Relaxed surfaces of BiSb3Te6 (R3m)

Miller indices refer to the conventional cell with roughly a = 4.4 Å, c = 61.7 Å. A slab's termination, or an adsorbate's site, needn't be the most stable one. Unless it was free, the lattice is the bulk crystal's, which may come from another functional.

A (0001) slab (1 Bi, 3 Sb and 6 Te atoms), relaxed in r2SCAN+D4 with the first 4 atoms held:
10
Lattice="4.3147 0 0 -2.1574 3.7367 0 0 0 32.2909" pbc="T T F"
Sb 0 0 12.845
Te 0 2.491 14.527
Te 2.157 1.246 17.578
Sb 0 0 19.251
Te 0 0 7.236
Sb 0 2.491 8.911
Te 2.157 1.246 10.883
Te 0 2.491 21.214
Bi 2.157 1.246 23.304
Te 0 0 25.053

A (1 1 -2 18) slab (6 Bi, 18 Sb and 36 Te atoms), relaxed in r2SCAN+D4 with the first 24 atoms held:
60
Lattice="7.4733 0 0 2.4911 24.5985 0 0 0 25.2312" pbc="T T F"
Sb 4.982 7.489 10.601
Sb 6.228 19.889 10.663
Bi 6.228 12.071 10.899
Sb 7.473 24.37 10.899
Te 6.228 4.931 11.555
Te 7.473 9.164 11.637
Te 7.473 17.325 11.613
Te 8.719 21.563 11.699
Te 7.473 1.202 11.784
Te 8.719 13.565 11.824
Sb 1.246 6.354 12.436
Sb 2.491 18.754 12.498
Bi 2.491 10.936 12.734
Sb 3.737 23.234 12.734
Te 2.491 3.796 13.39
Te 3.737 16.189 13.448
Te 3.737 8.028 13.472
Te 4.982 20.428 13.534
Te 3.737 0.067 13.619
Te 4.982 12.43 13.658
Sb 4.982 5.219 14.27
Sb 6.228 17.618 14.332
Bi 6.228 9.801 14.568
Sb 7.473 22.099 14.568
Bi 6.409 14.53 7.517
Sb 5.145 2.197 7.636
Te 7.358 11.819 7.879
Te 8.594 24.176 7.956
Te 6.18 7.294 8.067
Te 8.855 15.876 8.147
Te 7.408 19.71 8.122
Te 7.535 3.494 8.254
Sb 1.084 8.56 9.015
Sb 1.105 0.955 9.149
Bi 2.398 13.268 9.124
Sb 2.329 20.93 9.077
Te 2.54 6.15 9.561
Te 3.789 18.524 9.623
Te 3.735 10.373 9.965
Te 3.755 2.382 10.149
Te 5.021 14.758 10.113
Te 4.971 22.75 10.078
Te 6.209 2.615 15.03
Te 7.497 6.831 15.102
Te 7.456 15.011 15.078
Te 8.733 19.243 15.156
Te 1.241 11.181 15.637
Te 2.439 23.467 15.607
Sb 1.381 4.026 16.026
Sb 2.636 16.42 16.084
Bi 2.669 8.647 16.195
Sb 3.898 21.057 16.154
Te 2.441 1.497 16.933
Te 3.694 13.893 16.989
Te 6.291 22.291 17.109
Te 3.863 5.436 17.221
Te 5.091 9.914 17.233
Te 5.108 17.823 17.268
Sb 4.815 2.812 17.543
Sb 6.076 15.205 17.597

A (2 1 -3 13) slab (8 Bi, 24 Sb and 48 Te atoms), relaxed in r2SCAN+D4 with the first 30 atoms held:
80
Lattice="11.4157 0 0 -2.4462 21.7942 0 0 0 24.8992" pbc="T T F"
Te 7.339 0.187 10.598
Bi 2.446 20.163 10.639
Te 0 18.031 10.773
Te 6.523 14.271 10.892
Sb 8.969 16.009 10.874
Sb 1.631 9.463 11.317
Te 4.077 11.211 11.296
Te -0.815 7.445 11.417
Te 5.708 3.678 11.538
Sb 8.154 5.423 11.518
Te 3.262 0.584 11.953
Bi -1.631 20.56 11.995
Te 7.339 18.427 12.128
Te 2.446 14.667 12.247
Sb 4.892 16.405 12.229
Sb 8.969 9.86 12.673
Te 0 11.607 12.652
Te 6.523 7.842 12.773
Te 1.631 4.075 12.894
Sb 4.077 5.82 12.874
Te 10.6 0.98 13.309
Bi 5.708 20.956 13.35
Te 3.262 18.824 13.484
Te -1.631 15.064 13.603
Sb 0.815 16.802 13.585
Sb 4.892 10.257 14.028
Te 7.339 12.004 14.007
Te 2.446 8.238 14.128
Te 8.969 4.471 14.249
Sb 0 6.216 14.229
Te 5.037 10.005 7.307
Te 0.089 6.172 7.354
Sb 2.656 8.406 7.514
Te 6.424 2.374 7.572
Sb 8.73 4.076 7.654
Te 1.779 20.865 7.916
Te 8.214 17.109 8.11
Bi -0.686 19.23 8.148
Te 3.166 13.349 8.341
Sb 5.455 15.1 8.36
Te 7.415 6.424 8.461
Te 0.883 10.327 8.636
Sb 9.938 8.093 8.654
Te 2.402 2.774 8.838
Sb 4.797 4.259 8.842
Te 4.077 17.425 9.115
Te 9.01 21.359 9.214
Bi 6.607 19.235 9.362
Sb 1.511 15.264 9.569
Te -0.919 13.824 9.653
Sb 5.789 9.358 9.921
Sb 0.9 4.937 9.974
Te 3.279 7.116 9.994
Te 8.216 10.864 10.049
Te 9.781 3.25 10.193
Te 6.524 1.403 14.697
Te 5.639 15.419 14.847
Bi 1.53 21.499 14.91
Sb 8.07 16.922 14.975
Te -0.86 19.189 14.952
Sb 0.919 10.991 15.326
Te 3.354 12.432 15.254
Sb 7.211 7.158 15.516
Te 4.814 5.034 15.57
Te 9.728 8.848 15.736
Bi 0.067 0.376 16.104
Te 2.512 1.933 16.113
Sb 3.911 18.205 16.243
Te 1.575 15.961 16.266
Te 6.45 19.884 16.426
Sb 8.38 11.181 16.541
Te -0.721 12.908 16.57
Sb 3.097 7.026 16.663
Te 0.7 5.473 16.842
Te 5.654 9.161 16.752
Bi 7.498 0.476 17.317
Te 9.813 2.303 17.436
Sb -0.239 17.847 17.391
Te 8.819 16.245 17.588
Te 2.367 20.109 17.594

A (1 0 -1 16) slab (4 Bi, 12 Sb and 24 Te atoms), relaxed in r2SCAN+D4 with the first 14 atoms held:
40
Lattice="4.3147 0 0 0 28.8911 0 0 0 26.7844" pbc="T T F"
Te 2.157 2.613 11.362
Te 2.157 16.979 11.438
Te 0 13.911 12.641
Te 0 28.411 12.589
Sb 2.157 11.834 12.9
Bi 2.157 26.28 12.899
Te 0 9.552 13.353
Te 0 23.912 13.435
Sb 2.157 7.267 13.81
Sb 2.157 21.627 13.891
Te 0 5.191 14.067
Te 0 19.556 14.144
Te 2.157 2.097 15.294
Te 2.157 16.489 15.346
Te 0 8.761 7.23
Sb 2.157 6.499 7.712
Te 0 4.377 7.931
Sb 2.157 1.802 8.612
Te 0 28.803 8.838
Te 2.157 11.493 9.834
Sb 0 9.472 9.911
Te 2.157 25.744 10.025
Te 2.157 7.018 10.506
Bi 0 23.494 10.539
Te 2.157 21.297 10.813
Sb 0 4.695 10.99
Sb 0 18.841 11.336
Sb 0 14.615 15.441
Bi 0 28.869 15.697
Te 2.157 12.128 15.937
Sb 0 10 16.161
Te 2.157 26.445 16.276
Te 2.157 7.794 16.573
Te 2.157 21.983 16.946
Sb 0 24.005 16.86
Te 0 4.861 17.946
Bi 2.157 2.892 18.154
Te 0 0.223 18.868
Sb 2.157 26.98 19.066
Te 0 24.729 19.547

A (1 1 -2 18) slab (6 Bi, 18 Sb and 36 Te atoms), relaxed in r2SCAN+rVV10 with the first 24 atoms held:
60
Lattice="7.4658 0 0 2.4886 24.4544 0 0 0 25.1859" pbc="T T F"
Sb 4.977 7.317 10.58
Sb 6.221 19.638 10.639
Bi 6.221 11.892 10.891
Sb 7.466 24.114 10.888
Te 6.221 4.755 11.523
Te 7.466 8.987 11.621
Te 7.466 17.07 11.578
Te 8.71 21.308 11.68
Te 7.466 1.091 11.78
Te 8.71 13.386 11.822
Sb 1.244 6.178 12.41
Sb 2.489 18.499 12.468
Bi 2.489 10.753 12.721
Sb 3.733 22.975 12.718
Te 2.489 3.615 13.353
Te 3.733 15.93 13.407
Te 3.733 7.848 13.45
Te 4.977 20.169 13.509
Te 6.221 24.406 13.609
Te 4.977 12.246 13.651
Sb 4.977 5.038 14.239
Sb 6.221 17.359 14.297
Bi 6.221 9.613 14.55
Sb 7.466 21.835 14.547
Bi 6.397 14.34 7.516
Sb 5.136 2.08 7.627
Te 7.349 11.629 7.882
Te 6.171 7.134 8.044
Te 8.583 23.914 7.954
Te 8.84 15.691 8.147
Te 7.396 19.473 8.096
Te 7.526 3.381 8.247
Sb 1.084 8.395 8.998
Sb 1.105 0.841 9.14
Bi 2.394 13.082 9.12
Sb 2.328 20.688 9.055
Te 2.537 5.975 9.541
Te 3.783 18.272 9.6
Te 3.732 10.195 9.949
Te 3.746 2.271 10.139
Te 5.009 14.577 10.108
Te 4.968 22.495 10.058
Te 6.206 2.435 14.997
Te 7.455 14.752 15.045
Te 7.487 6.65 15.082
Te 8.722 18.984 15.131
Te 1.24 10.996 15.617
Te 2.437 23.206 15.585
Sb 1.377 3.851 15.992
Sb 2.633 16.164 16.048
Sb 3.893 20.787 16.131
Bi 2.665 8.455 16.173
Te 2.436 1.319 16.897
Te 3.693 13.638 16.957
Te 6.287 22.018 17.089
Te 3.861 5.262 17.183
Te 5.087 9.723 17.213
Te 5.107 17.573 17.224
Sb 4.811 2.636 17.509
Sb 6.074 14.956 17.564

A (2 1 -3 13) slab (8 Bi, 24 Sb and 48 Te atoms), relaxed in r2SCAN+rVV10 with the first 30 atoms held:
80
Lattice="11.4042 0 0 -2.4438 21.6375 0 0 0 24.8981" pbc="T T F"
Te 7.331 0.197 10.591
Bi 2.444 20.013 10.637
Te 0 17.885 10.774
Te 6.517 14.124 10.901
Sb 8.96 15.865 10.879
Sb 1.629 9.388 11.316
Te 4.073 11.139 11.29
Te -0.815 7.372 11.419
Te 5.702 3.604 11.549
Sb 8.146 5.352 11.524
Te 3.258 0.595 11.944
Bi -1.629 20.412 11.991
Te 7.331 18.284 12.127
Sb 4.888 16.263 12.232
Te 2.444 14.523 12.254
Te 0 11.537 12.644
Sb 8.96 9.787 12.669
Te 6.517 7.771 12.773
Te 1.629 4.003 12.902
Sb 4.073 5.75 12.877
Te 10.59 0.994 13.298
Bi 5.702 20.811 13.344
Te 3.258 18.683 13.48
Te -1.629 14.921 13.608
Sb 0.815 16.662 13.585
Sb 4.888 10.186 14.022
Te 7.331 11.936 13.997
Te 2.444 8.169 14.126
Sb 0 6.149 14.231
Te 8.96 4.401 14.255
Te 5.026 9.92 7.312
Te 0.091 6.096 7.368
Sb 2.642 8.32 7.517
Te 6.416 2.307 7.578
Sb 8.719 4.015 7.664
Te 1.768 20.726 7.919
Te 8.203 16.964 8.122
Bi -0.692 19.08 8.148
Te 3.165 13.206 8.347
Sb 5.453 14.963 8.371
Te 7.396 6.357 8.481
Te 0.875 10.249 8.633
Sb 9.926 8.028 8.66
Te 2.399 2.7 8.845
Sb 4.792 4.193 8.852
Te 4.066 17.282 9.137
Te 8.995 21.212 9.207
Bi 6.597 19.098 9.366
Te -0.921 13.684 9.646
Sb 1.512 15.128 9.575
Sb 5.779 9.27 9.921
Sb 0.9 4.867 9.983
Te 3.278 7.039 10.004
Te 8.212 10.775 10.035
Te 9.771 3.179 10.2
Te 6.516 1.415 14.682
Te 5.63 15.294 14.86
Te -0.86 19.051 14.938
Bi 1.527 21.347 14.896
Sb 8.065 16.797 14.972
Sb 0.915 10.915 15.318
Te 3.354 12.36 15.258
Sb 7.205 7.082 15.513
Te 4.817 4.972 15.581
Te 9.727 8.78 15.718
Bi 0.066 0.382 16.089
Te 2.509 1.948 16.093
Sb 3.908 18.057 16.236
Te 1.58 15.825 16.269
Te 6.454 19.737 16.403
Sb 8.37 11.108 16.53
Te -0.72 12.841 16.559
Sb 3.1 6.966 16.667
Te 5.65 9.095 16.742
Te 0.704 5.407 16.843
Bi 7.491 0.481 17.298
Te 9.802 2.316 17.413
Sb -0.229 17.72 17.387
Te 8.815 16.117 17.582
Te 2.363 19.972 17.579

A (1 0 -1 16) slab (4 Bi, 12 Sb and 24 Te atoms), relaxed in r2SCAN+rVV10 with the first 14 atoms held:
40
Lattice="4.3104 0 0 0 28.7604 0 0 0 26.7691" pbc="T T F"
Te 2.155 2.55 11.386
Te 2.155 16.855 11.457
Te 0 13.848 12.618
Te 0 28.286 12.563
Sb 2.155 11.77 12.887
Bi 2.155 26.154 12.883
Te 0 9.492 13.348
Te 0 23.792 13.425
Sb 2.155 7.21 13.812
Sb 2.155 21.51 13.889
Te 0 5.134 14.08
Te 0 19.439 14.151
Te 2.155 2.109 15.257
Te 2.155 16.432 15.312
Te 0 8.679 7.243
Sb 2.155 6.424 7.724
Te 0 4.3 7.953
Sb 2.155 1.736 8.635
Te 0 28.601 8.868
Te 2.155 11.417 9.834
Sb 0 9.394 9.925
Te 2.155 25.609 10.007
Te 2.155 6.952 10.519
Bi 0 23.363 10.53
Te 2.155 21.166 10.813
Sb 0 4.632 11.005
Sb 0 18.721 11.344
Sb 0 14.556 15.417
Bi 0 28.748 15.665
Te 2.155 12.08 15.925
Sb 0 9.951 16.155
Te 2.155 26.336 16.25
Te 2.155 7.749 16.577
Sb 0 23.904 16.83
Te 2.155 21.88 16.932
Te 0 4.868 17.895
Bi 2.155 2.895 18.117
Te 0 0.249 18.837
Sb 2.155 26.873 19.04
Te 0 24.632 19.517

A (2 1 -3 13) slab (8 Bi, 24 Sb and 48 Te atoms), relaxed in r2SCAN+rVV10 with the first 30 atoms held:
80
Lattice="11.4042 0 0 -2.4438 21.6375 0 0 0 24.8914" pbc="T T F"
Te 4.888 9.943 10.636
Sb 2.444 8.192 10.661
Te 0 6.176 10.765
Te 6.517 2.408 10.894
Sb 8.96 4.156 10.87
Bi -0.815 19.216 11.336
Te 1.629 21.037 11.29
Te 8.146 17.088 11.473
Te 3.258 13.327 11.6
Sb 5.702 15.067 11.578
Sb 9.775 8.591 12.015
Te 0.815 10.341 11.989
Te 7.331 6.575 12.118
Te 2.444 2.807 12.248
Sb 4.888 4.554 12.223
Te 8.96 21.436 12.644
Bi 6.517 19.615 12.69
Te 4.073 17.487 12.826
Sb 1.629 15.466 12.931
Te -0.815 13.725 12.954
Te 8.146 10.74 13.343
Sb 5.702 8.99 13.368
Te 3.258 6.973 13.472
Te 9.775 3.205 13.601
Sb 0.815 4.953 13.577
Te 7.331 0.197 13.997
Bi 2.444 20.013 14.043
Te 0 17.885 14.18
Te 6.517 14.124 14.307
Sb 8.96 15.865 14.285
Te 2.567 19.703 7.154
Te 9.082 15.779 7.365
Bi 0.142 17.985 7.463
Te 3.976 12.017 7.641
Sb 6.253 13.759 7.707
Te 8.202 5.249 8.147
Te 1.727 8.957 8.057
Sb -0.669 7.38 8.229
Te 3.161 1.493 8.312
Sb 5.466 3.218 8.359
Te 4.894 16.085 8.504
Te -1.611 20.063 8.562
Bi 7.452 17.873 8.692
Te -0.046 12.403 8.925
Sb 2.34 13.907 8.906
Te 4.124 5.56 9.171
Te 9.028 9.379 9.308
Sb 6.637 7.248 9.375
Te 10.495 1.985 9.631
Sb 1.527 3.412 9.568
Bi 3.314 19.056 9.835
Te 5.839 20.581 9.915
Sb -1.543 14.609 9.998
Te 0.847 16.755 10.056
Te 7.322 12.923 10.237
Te 4.073 11.16 14.673
Te 5.639 3.568 14.855
Te 10.57 7.32 14.88
Sb 1.534 9.46 14.897
Sb 8.064 5.079 14.962
Te 3.414 0.628 15.362
Bi -1.524 20.779 15.403
Te 2.394 14.695 15.633
Sb 4.757 16.827 15.558
Te 7.294 18.534 15.706
Sb 9.044 10.146 16.035
Te 0.042 11.636 16.029
Sb 3.911 6.304 16.231
Te 1.554 4.1 16.263
Te 6.442 7.994 16.423
Bi 5.875 20.915 16.607
Te 10.645 1.108 16.692
Sb 0.644 16.665 16.708
Te 9.682 15.089 16.893
Te 3.227 18.813 16.851
Sb 5.102 10.33 17.218
Te 7.416 12.044 17.296
Sb -0.205 6.041 17.375
Te 2.355 8.252 17.52
Te 8.8 4.476 17.587

A (12-32) slab (8 Bi, 24 Sb and 48 Te atoms), relaxed in r2SCAN+rVV10 with the first 32 atoms held:
80
Lattice="11.4042 0 0 -4.8875 20.7771 0 0 0 26.5443" pbc="T T F"
Te 8.96 8.093 11.159
Te 6.517 18.371 11.154
Te 0 4.424 11.463
Te -2.444 14.709 11.458
Sb 0 10.033 11.717
Bi -2.444 20.427 11.717
Sb 2.444 6.084 12.009
Sb 0 16.362 12.004
Te 4.888 1.387 12.267
Te 2.444 11.696 12.263
Te 4.888 8.029 12.568
Te 2.444 18.307 12.563
Te 7.331 4.36 12.873
Te 4.888 14.645 12.868
Sb 7.331 9.969 13.127
Bi 4.888 20.363 13.127
Sb 9.775 6.02 13.419
Sb 7.331 16.298 13.414
Te 0.815 1.323 13.676
Te -1.629 11.632 13.673
Te 0.815 7.965 13.977
Te -1.629 18.243 13.972
Te 3.258 4.296 14.282
Te 0.815 14.581 14.277
Sb 3.258 9.905 14.536
Bi 0.815 20.299 14.536
Sb 5.702 5.956 14.828
Sb 3.258 16.234 14.823
Te 8.146 1.259 15.086
Te 5.702 11.568 15.082
Te 8.146 7.901 15.387
Te 5.702 18.179 15.382
Te 0.701 4.484 7.314
Te -1.755 14.734 7.319
Sb 3.018 6.057 7.945
Sb 0.533 16.345 7.941
Te 5.726 8.102 8.333
Te 3.279 18.396 8.278
Te 8.069 4.447 8.617
Te 5.609 14.713 8.615
Sb -0.924 5.854 9.123
Sb -3.389 16.124 9.115
Bi 5.84 20.374 9.085
Sb 8.309 10.077 9.185
Te 1.767 1.233 9.401
Te -0.83 18.304 9.429
Te 1.676 8.012 9.47
Te -0.709 11.629 9.522
Te 4.049 4.412 10.059
Te 1.605 14.716 10.054
Sb 4.191 9.588 10.223
Sb 4.08 16.404 10.338
Bi 1.7 20.007 10.253
Sb 6.527 6.083 10.379
Te 8.993 1.271 10.773
Te 6.584 11.624 10.858
Te -0.88 4.368 15.695
Te -3.302 14.662 15.688
Sb -0.837 9.906 16.169
Bi -3.291 20.36 16.2
Sb 1.501 6.404 16.324
Sb -0.941 16.715 16.32
Te 4.102 1.259 16.524
Te 1.641 11.581 16.474
Te 6.412 4.364 17.033
Te 3.973 14.622 17.013
Te 4.025 7.99 17.082
Te 1.604 18.309 17.054
Sb 6.331 16.182 17.339
Sb 8.789 5.91 17.362
Sb 6.622 10.143 17.424
Bi 4.182 20.561 17.507
Te -2.37 11.557 17.925
Te 0.113 1.272 18.055
Te -0.018 7.901 18.218
Te -2.454 18.172 18.246
Sb 2.676 9.945 18.596
Bi 0.188 20.27 18.674
Te 4.995 11.532 19.221
Te 7.406 1.165 19.387

A (11-20) slab (4 Bi, 12 Sb and 24 Te atoms), relaxed in RPBE with the first 20 atoms held:
40
Lattice="7.4658 0 0 2.4886 20.7558 0 0 0 20.9256" pbc="T T F"
Te 6.221 1.773 9.385
Te 1.244 4.691 9.385
Sb 3.733 6.398 9.385
Te 6.221 8.382 9.385
Sb 1.244 10.363 9.385
Te 3.733 12.072 9.385
Te 6.221 14.953 9.385
Sb 8.71 16.655 9.385
Te 3.733 18.635 9.385
Bi 6.221 20.739 9.385
Te 2.489 1.773 11.54
Te 4.977 4.691 11.54
Sb 7.466 6.398 11.54
Te 2.489 8.382 11.54
Sb 4.977 10.363 11.54
Te 7.466 12.072 11.54
Te 2.489 14.953 11.54
Sb 4.977 16.655 11.54
Te 7.466 18.635 11.54
Bi 2.489 20.739 11.54
Te 2.603 1.474 7.068
Te 4.903 4.867 7.239
Te 7.539 11.888 7.238
Te 2.423 15.116 7.261
Sb 7.367 6.336 7.439
Sb 5.067 10.411 7.444
Te 7.493 18.615 7.439
Bi 2.563 20.735 7.392
Te 2.491 8.381 7.488
Sb 4.886 16.615 7.454
Te 6.224 8.381 13.438
Sb 3.634 6.336 13.487
Sb 1.334 10.411 13.482
Sb 8.619 16.615 13.472
Te 3.76 18.615 13.487
Bi 6.296 20.735 13.534
Te 1.171 4.867 13.687
Te 3.806 11.888 13.687
Te 6.156 15.116 13.665
Te 6.336 1.474 13.858
